Relaxed crystal structures

Pd7In (I4/mmm), relaxed in r2SCAN:
{"group": "I4/mmm", "cell": {"a": 3.944, "c": 15.863}, "sites": [["Pd", "2a", 0, 0, 0], ["Pd", "4e", 0, 0, 0.2495], ["Pd", "8g", 0, 0.5, 0.1263], ["In", "2b", 0, 0, 0.5]]}

Pd7In (I4/mmm), relaxed in revTPSS:
{"group": "I4/mmm", "cell": {"a": 3.914, "c": 15.71}, "sites": [["Pd", "2a", 0, 0, 0], ["Pd", "4e", 0, 0, 0.2495], ["Pd", "8g", 0, 0.5, 0.1266], ["In", "2b", 0, 0, 0.5]]}
